Relaxed structures from a DFT study of the reaction Al(C2H5)3* → Al(C2H5)2* + C2H5* on Al-terminated RuAl(100) precovered with 15.8 O per nm²

They can include metastable forms and reference structures, such as a clean host or a free molecule. Learned potentials proposed many of the starting structures, and made any amorphous part.

A slab (Al48O17Ru36), relaxed in rev-vdW-DF2 with the first 48 atoms held:
101
Lattice="10.7907 0 0 -4.1503 9.9606 0 0 0 27.5" pbc="T T F"
Al 0 0 6
Al 4.15 0.83 6
Al 8.3 1.66 6
Al 1.66 2.49 6
Al 5.81 3.32 6
Al -0.83 4.15 6
Al 3.32 4.98 6
Al 7.471 5.81 6
Al 0.83 6.64 6
Al 4.98 7.471 6
Al -1.66 8.3 6
Al 2.49 9.131 6
Ru 2.075 0.415 7.496
Ru 6.225 1.245 7.496
Ru -0.415 2.075 7.496
Ru 3.735 2.905 7.496
Ru 7.886 3.735 7.496
Ru 1.245 4.565 7.496
Ru 5.395 5.395 7.496
Ru -1.245 6.225 7.496
Ru 2.905 7.056 7.496
Ru 7.055 7.886 7.496
Ru 0.415 8.716 7.496
Ru 4.565 9.546 7.496
Al 0 0 8.993
Al 4.15 0.83 8.993
Al 8.3 1.66 8.993
Al 1.66 2.49 8.993
Al 5.81 3.32 8.993
Al -0.83 4.15 8.993
Al 3.32 4.98 8.993
Al 7.471 5.81 8.993
Al 0.83 6.64 8.993
Al 4.98 7.471 8.993
Al -1.66 8.3 8.993
Al 2.49 9.131 8.993
Ru 2.075 0.415 10.489
Ru 6.225 1.245 10.489
Ru -0.415 2.075 10.489
Ru 3.735 2.905 10.489
Ru 7.886 3.735 10.489
Ru 1.245 4.565 10.489
Ru 5.395 5.395 10.489
Ru -1.245 6.225 10.489
Ru 2.905 7.056 10.489
Ru 7.055 7.886 10.489
Ru 0.415 8.716 10.489
Ru 4.565 9.546 10.489
Al 7.45 5.78 11.909
Al 4.968 7.516 11.854
Al -1.707 8.329 11.92
Al 2.47 9.15 11.944
Al 0.045 0.028 11.957
Al 4.142 0.824 11.965
Al 8.257 1.719 12.024
Al 5.878 3.339 11.963
Al -0.822 4.046 12.027
Al 3.249 4.975 11.962
Al 0.893 6.59 11.968
Al 1.678 2.468 12.102
Ru 5.3 5.559 13.344
Ru -1.299 6.272 13.286
Ru 0.404 8.61 13.34
Ru 2.14 0.327 13.447
Ru 3.92 2.989 13.394
Ru 2.997 7.126 13.394
Ru 6.958 7.82 13.361
Ru 4.596 9.52 13.36
Ru 6.12 1.254 13.526
Ru -0.467 1.945 13.502
Ru 7.834 3.852 13.477
Ru 1.267 4.53 13.588
O 7.547 0.22 14.927
O -0.199 5.582 14.889
Al -3.785 9.785 15.171
Al 1.328 6.546 15.303
Al -1.424 7.95 15.286
Al 3.884 4.857 15.382
Al 1.83 9.257 15.353
Al 6.844 6.266 15.511
Al 3.472 1.613 15.599
O 7.369 4.449 15.582
O 2.808 7.68 15.643
O 6.355 8.132 15.563
O -2.022 9.611 15.6
O 5.113 0.828 15.705
Al 6.37 2.798 15.711
O 2.163 5.015 15.687
O 0.36 8.069 15.682
O 4.58 3.257 15.756
O 10.222 1.214 15.851
Al -1.599 4.881 15.897
Al 0.511 2.744 16.08
O 5.056 6.082 16.11
Al 4.573 7.87 16.107
O -2.258 6.592 16.214
Al 8.485 0.831 16.436
O 2.084 2.191 16.462
O -0.63 3.805 16.805
O 7.43 2.1 16.877
O 4.474 9.223 17.173
